Relaxed structures from a DFT study of interstitial H near the interface of Si4O5N2 on Si(001)

They can include metastable forms and reference structures, such as a clean host or a free molecule. Learned potentials proposed many of the starting structures, and made any amorphous part.

A periodic cell (H13N44O108Si308, charge -1), relaxed in HSE06:
473
Lattice="11.5491 11.5491 0 -11.5491 11.5491 0 -0.5436 -0.5228 28.8671" pbc="T T T"
O -0.636 7.274 0.156
O -0.644 18.835 0.16
O -11.167 11.315 0.324
O 0.388 11.354 0.341
O -8.258 11.315 0.367
O 3.296 11.322 0.355
Si -1.254 11.417 0.534
Si 10.296 11.405 0.534
Si -2.236 3.824 0.566
O 5.168 6.039 0.619
Si 4.937 11.248 0.643
Si -6.614 11.263 0.645
Si -2.278 15.373 0.569
O 5.146 17.58 0.623
Si -6.978 7.54 0.688
Si 4.569 7.535 0.689
Si 2.183 15.114 0.677
Si 2.316 3.568 0.765
Si 5.166 14.838 0.842
Si -6.492 14.856 0.844
Si -2.07 7.439 1.002
Si -2.085 18.987 1.002
Si 2.267 7.577 1.055
Si 2.272 19.131 1.057
Si -9.721 11.346 1.155
Si 1.84 11.351 1.153
Si -1.994 13.336 1.836
Si 9.563 13.331 1.834
H 3.578 3.589 1.941
O -5.996 8.078 1.867
O 5.547 8.082 1.871
Si -1.993 9.568 1.98
Si 9.549 9.564 1.984
Si 1.79 5.524 2.072
Si -6.067 13.027 2.135
Si 5.475 13.009 2.148
Si -6.064 16.776 2.052
Si 5.464 16.785 2.06
Si 1.797 17.07 2.057
Si -2.157 5.507 2.228
Si -2.169 17.055 2.229
Si 1.791 1.813 2.253
Si -6.02 9.672 2.305
Si 5.528 9.668 2.314
Si 1.836 13.379 2.255
Si 1.819 9.421 2.405
Si 1.816 20.967 2.41
Si -3.981 13.265 3.269
Si 7.579 13.268 3.27
Si -0.214 1.832 3.442
Si -4.149 5.597 3.42
Si -0.149 5.573 3.45
Si -3.935 9.65 3.401
Si 7.614 9.647 3.409
Si -0.2 13.408 3.428
Si -0.152 17.103 3.44
Si -4.15 17.164 3.427
Si 3.658 5.58 3.518
Si -0.21 9.45 3.536
Si 3.65 17.11 3.531
Si -0.215 20.996 3.538
Si -7.877 13.259 3.619
Si 3.695 13.274 3.65
Si -7.86 9.57 3.764
Si 3.686 9.565 3.768
Si -4.048 7.605 4.71
Si 7.504 7.608 4.726
Si -4.055 15.2 4.736
Si 7.499 15.195 4.743
Si -0.199 7.498 4.839
Si -0.189 11.447 4.796
Si 11.35 11.436 4.813
Si -3.966 11.484 4.828
Si 7.581 11.484 4.829
Si -0.197 19.04 4.828
Si -0.176 3.7 4.864
Si 3.705 7.512 4.9
Si -7.856 15.23 4.895
Si 3.699 15.234 4.932
Si -0.177 15.251 4.874
Si 3.698 19.065 4.89
Si 3.639 11.45 5.069
Si -7.903 11.457 5.066
Si -2.133 3.698 6.17
Si 1.75 3.682 6.231
Si -2.147 7.535 6.152
Si 1.738 7.537 6.2
Si -5.906 7.553 6.192
Si 5.645 7.561 6.203
Si -5.889 11.421 6.23
Si -2.075 11.442 6.202
Si 5.658 11.426 6.231
Si 9.468 11.435 6.213
Si -5.917 15.218 6.206
Si -2.144 15.247 6.169
Si 1.743 15.232 6.247
Si 5.647 15.22 6.224
Si -2.142 19.082 6.154
Si 1.734 19.081 6.197
Si -9.88 11.432 6.262
Si 1.663 11.435 6.264
Si -2.131 5.627 7.547
Si -2.107 9.48 7.521
Si 1.708 9.476 7.545
Si 9.441 9.475 7.528
Si -2.132 17.174 7.548
Si 1.708 21.024 7.542
Si 1.723 1.783 7.612
Si -5.9 5.626 7.559
Si 1.745 5.624 7.578
Si -5.927 9.48 7.558
Si 5.623 9.485 7.564
Si -5.923 13.318 7.592
Si -2.097 13.342 7.577
Si 1.721 13.33 7.621
Si 5.627 13.316 7.601
Si 9.452 13.341 7.579
Si -5.904 17.17 7.552
Si 1.744 17.177 7.586
Si -0.194 5.633 8.925
Si 3.697 5.633 8.915
Si -7.898 9.496 8.871
Si -4.011 9.491 8.917
Si -0.192 9.488 8.909
Si 3.65 9.499 8.874
Si 7.538 9.49 8.924
Si -7.87 13.302 8.917
Si -4.016 13.309 8.945
Si 3.679 13.302 8.924
Si -0.197 17.182 8.929
Si 3.699 17.182 8.919
Si -0.19 21.037 8.91
Si -0.184 1.781 8.959
Si -4.015 5.631 8.953
Si -0.188 13.33 8.963
Si 7.536 13.309 8.95
Si -4.02 17.177 8.95
Si -0.173 -0.157 10.314
Si -4.026 3.683 10.278
Si -0.173 3.699 10.293
Si -7.888 7.598 10.254
Si -4.016 7.583 10.282
Si -0.173 7.588 10.271
Si 3.66 7.597 10.252
Si 7.528 7.579 10.283
Si -7.888 11.383 10.281
Si -4.025 11.392 10.322
Si -0.175 11.39 10.314
Si 3.661 11.382 10.287
Si 7.526 11.392 10.327
Si -7.864 15.226 10.257
Si -4.026 15.231 10.276
Si -0.173 15.247 10.296
Si 3.686 15.227 10.261
Si -0.175 19.138 10.273
Si -2.109 3.648 11.614
Si 1.773 3.662 11.631
Si -2.084 7.609 11.626
Si -5.966 7.663 11.606
Si 5.58 7.663 11.607
Si -5.951 15.234 11.623
Si -2.11 15.196 11.614
Si 1.773 15.21 11.633
Si 5.6 15.235 11.626
Si -2.087 19.159 11.626
Si 1.748 7.563 11.651
Si -9.784 11.382 11.684
Si -5.984 11.391 11.66
Si -2.093 11.397 11.682
Si 1.764 11.381 11.686
Si 5.567 11.391 11.664
Si 9.459 11.398 11.684
Si 1.747 19.112 11.65
Si -2.063 5.617 12.835
Si -6.008 5.697 12.838
Si 5.537 5.696 12.836
Si -2.064 17.166 12.834
Si 1.759 5.591 12.957
Si -5.983 13.311 13.012
Si 5.566 13.311 13.015
Si 1.76 17.14 12.956
Si -2.103 1.767 13.052
Si 1.749 1.76 13.053
Si -9.748 9.464 13.075
Si -5.932 9.525 13.107
Si -2.099 9.496 13.071
Si 1.804 9.464 13.077
Si 5.617 9.526 13.11
Si 9.448 9.497 13.074
Si -2.102 13.314 13.051
Si 1.749 13.307 13.055
Si -4.03 5.777 14.027
Si -4.033 17.328 14.023
Si -0.21 5.445 14.241
Si -0.208 16.992 14.239
Si 3.699 5.674 14.298
Si 3.699 17.223 14.298
Si -0.181 1.716 14.432
Si -0.151 9.423 14.395
Si -4.065 13.279 14.372
Si -0.181 13.261 14.434
Si 7.483 13.278 14.376
Si -7.874 13.365 14.428
Si 3.675 13.364 14.431
Si -0.153 20.973 14.395
Si -7.837 9.458 14.517
Si 3.714 9.461 14.523
Si -3.991 9.626 14.507
Si 7.557 9.629 14.513
Si -4.219 3.866 15.275
Si -4.218 15.417 15.269
Si -0.122 7.366 15.525
Si -0.121 18.913 15.522
Si -4.014 7.544 15.575
Si 7.534 7.543 15.574
Si 3.609 3.812 15.735
Si 3.609 15.361 15.736
Si -0.267 3.622 15.822
Si -11.738 11.323 15.801
Si -0.184 11.318 15.804
Si -7.819 11.45 15.802
Si 3.733 11.453 15.811
Si -0.261 15.169 15.821
Si -7.806 7.469 15.86
Si 3.744 7.47 15.861
Si -3.926 11.538 16.044
Si 7.619 11.543 16.055
Si -2.485 3.864 16.74
Si -2.479 15.414 16.73
Si -2.062 7.079 16.768
Si -5.925 15.996 16.781
Si 5.622 15.996 16.784
Si -2.062 18.624 16.762
Si -5.761 6.797 16.936
Si 5.79 6.797 16.938
Si 1.696 6.88 16.914
Si 1.695 18.424 16.912
Si 1.7 4.375 17.048
Si -9.805 11.743 17.007
Si 1.747 11.742 17.016
H -9.821 13.242 17
H 1.726 13.241 17.008
Si 1.704 15.92 17.054
Si -5.973 11.51 17.29
Si 5.574 11.518 17.311
N -2.26 5.429 17.41
N -2.256 16.975 17.41
Si -1.871 11.512 17.47
Si 9.678 11.52 17.473
O -3.249 14.3 17.739
O -3.255 2.759 17.76
O 1.397 7.84 18.22
O -6.184 10.119 18.194
O 5.355 10.123 18.206
O 1.391 19.383 18.217
O -5.501 15.498 18.323
O 6.037 15.5 18.328
N -1.791 7.635 18.404
O -2.085 10.231 18.443
O 9.473 10.233 18.439
N -5.905 12.901 18.392
N 5.644 12.9 18.427
N -1.791 19.185 18.395
O -1.316 1.116 18.542
O 1.972 3.713 18.533
O -5.253 6.978 18.49
O 6.299 6.978 18.492
O -1.308 12.66 18.534
O 1.983 15.261 18.541
Si -4.645 14.141 18.574
Si 6.898 14.15 18.597
Si -1.857 6.012 18.946
Si -1.852 17.564 18.943
Si -9.705 11.502 19.341
Si -2.166 8.94 19.413
Si 1.846 11.504 19.353
Si -2.163 20.49 19.404
O -0.426 5.454 19.459
O -8.125 8.674 19.549
Si -7.119 9.949 19.535
O -0.421 17.01 19.461
O 3.42 8.676 19.568
Si 4.428 9.951 19.552
N -7.989 11.452 19.581
N 3.56 11.455 19.611
Si 1.814 8.376 19.679
Si 1.819 19.923 19.671
Si -7.011 12.878 19.755
Si 4.539 12.878 19.793
N 1.044 1.489 19.936
Si -4.412 7.067 19.877
N 1.046 13.042 19.94
Si -4.406 18.624 19.877
Si -0.679 1.314 20.043
Si 1.918 3.043 20.012
N -3.749 8.668 20.013
N 7.801 8.679 20.005
N -10.353 9.99 20.031
N 1.192 9.993 20.039
Si -0.679 12.867 20.035
Si 1.921 14.594 20.022
N -3.071 5.928 20.122
O -4.13 13.843 20.067
O 7.406 13.868 20.097
N -3.061 17.489 20.125
N -8.068 14.073 20.541
N 3.479 14.076 20.571
O 1.354 7.106 20.668
O -1.169 9.032 20.741
O 1.364 18.658 20.667
O -1.165 20.569 20.73
Si 0.438 5.711 20.813
O -6.138 9.716 20.795
O 5.417 9.719 20.806
O -3.984 11.239 20.825
O 7.557 11.256 20.817
Si 0.445 17.264 20.814
O -1.388 2.473 20.933
H -5.418 6.843 20.917
H 6.141 6.851 20.922
O -0.929 11.538 20.905
O 10.622 11.527 20.902
O -1.397 14.034 20.906
O 1.318 4.3 20.953
O 1.322 15.854 20.959
Si -4.538 9.74 21.071
Si 7.019 9.752 21.068
Si -0.091 10.19 21.173
Si -4.5 12.733 21.209
Si 7.05 12.745 21.233
Si -0.088 21.727 21.164
N -6.179 12.711 21.293
N 5.369 12.724 21.338
Si -2.543 5.651 21.731
Si -2.532 17.211 21.733
N -0.81 5.892 22.021
H -8.645 12.059 22.041
Si -7.664 13.146 22.034
N -0.795 17.442 22.029
H 2.91 12.066 22.084
Si 3.88 13.162 22.074
O -2.907 4.154 22.215
O -2.903 15.713 22.21
Si -2.287 2.67 22.294
Si -2.3 14.222 22.265
O -3.573 13.224 22.435
O 7.992 13.213 22.457
O -3.481 6.687 22.55
O -4.257 9.256 22.601
O 7.319 9.273 22.596
O -3.463 18.251 22.554
O -10.999 10.335 22.653
O 0.553 10.363 22.661
Si -4.344 7.807 23.323
Si 7.221 7.825 23.32
O -5.93 7.424 23.379
O 5.633 7.456 23.369
O -1.396 2.458 23.616
O -7.562 13.557 23.6
O 3.953 13.59 23.645
O -1.404 13.984 23.578
H 1.201 4.721 23.732
Si -0.609 6.184 23.714
H 1.243 16.287 23.739
Si -0.593 17.729 23.723
O -0.768 7.763 24.076
Si -10.536 10.873 24.14
O -0.757 19.309 24.081
Si 1.006 10.885 24.158
N 0.834 5.477 24.292
O 3.23 8.097 24.346
O -9.029 11.465 24.316
H -4.448 15.917 24.342
N 0.847 17.016 24.316
H -4.483 4.373 24.355
O -1.928 5.554 24.437
O -8.328 8.077 24.355
O 2.505 11.497 24.367
O -1.912 17.103 24.444
O 0.049 0.535 24.582
O 0.039 12.092 24.605
Si -6.848 7.506 24.71
Si 4.71 7.52 24.699
N -3.738 7.748 24.923
Si -7.955 12.564 24.87
Si 3.581 12.592 24.919
N -3.726 19.313 24.922
Si -1.033 1.661 24.977
Si -1.07 13.204 24.952
N 0.879 9.483 25.125
N 0.881 21.031 25.125
N -4.446 4.951 25.18
N -4.434 16.518 25.152
Si -3.178 6.092 25.32
Si -3.171 17.652 25.311
O -6.945 6.022 25.391
O 4.619 6.035 25.366
Si -0.644 8.754 25.36
O -6.646 11.785 25.416
O 4.905 11.815 25.432
Si -0.642 20.308 25.36
Si 2.193 8.492 25.55
O -1.765 9.905 25.477
O 9.785 9.909 25.476
Si -9.359 8.491 25.558
O -2.336 12.455 25.624
O 9.24 12.464 25.643
N -6.184 8.614 25.844
N 5.37 8.626 25.841
Si 1.332 5.537 25.946
O -0.459 2.727 26.03
Si -4.504 8.831 26.048
Si 7.05 8.839 26.049
N -4.286 10.55 26.047
N 7.268 10.562 26.047
O -8.526 13.507 26.037
O -0.535 14.311 25.988
Si 1.333 17.09 25.973
O 3.038 13.51 26.133
Si -5.814 5.143 26.187
O 1.799 7.064 26.201
Si -5.807 16.684 26.157
O 1.799 18.615 26.225
O 2.471 4.457 26.303
Si -2.658 11.009 26.279
Si 8.9 11.016 26.281
O 2.463 16.013 26.395
O -0.652 7.895 26.721
O -8.603 9.361 26.673
O 2.949 9.359 26.671
Si -5.637 11.467 26.667
Si 5.916 11.467 26.672
O -0.651 19.454 26.725
N -6.444 15.217 26.755
N 5.09 15.228 26.818
N -2.677 6.165 26.936
Si -8.143 14.831 26.93
N -2.679 17.721 26.933
N 0.003 5.234 27.003
Si 3.396 14.842 27.025
N -0.014 16.791 27.009
Si -7.109 9.097 27.198
Si 4.443 9.095 27.197
O -5.09 12.847 27.298
O 6.459 12.85 27.319
Si -0.356 3.587 27.404
O -5.246 6.027 27.433
Si -1.083 6.49 27.422
Si -0.422 15.154 27.358
O -5.248 17.576 27.407
Si -1.094 18.058 27.427
O -4.098 8.376 27.558
O 7.449 8.379 27.558
Si -3.912 6.795 27.949
N -6.47 10.536 27.897
N 5.082 10.54 27.897
O -2.331 11.011 27.869
O 9.205 11.003 27.874
Si -3.925 18.341 27.942
Si -5.54 14.284 27.969
Si 6.059 14.3 27.957
O 0.681 14.395 28.247
O -1.713 3.565 28.256
O -7.187 7.889 28.25
O 4.369 7.901 28.261
O -1.715 15.124 28.29
O 0.707 2.889 28.354
O -4.148 3.425 28.543
O -4.17 14.959 28.531
H 1.213 7.309 28.564
N -8.368 14.527 28.599
H 1.21 18.833 28.566
N 3.168 14.543 28.737
